Relaxed surfaces of TeGaGe (R-3m)

Miller indices refer to the conventional cell with roughly a = 4.0 Å, c = 34.7 Å. A slab's termination, or an adsorbate's site, needn't be the most stable one. Unless it was free, the lattice is the bulk crystal's, which may come from another functional.

A (0001) slab (2 Ga, 2 Ge and 2 Te atoms), relaxed in r2SCAN+D4:
6
Lattice="4.0522 0 0 -2.0261 3.5093 0 0 0 22.425" pbc="T T F"
Te 0 0 7.131
Ga 2.026 1.17 8.387
Ge 2.026 1.17 10.814
Ge 0 2.34 11.611
Ga 0 2.34 14.038
Te 0 0 15.294
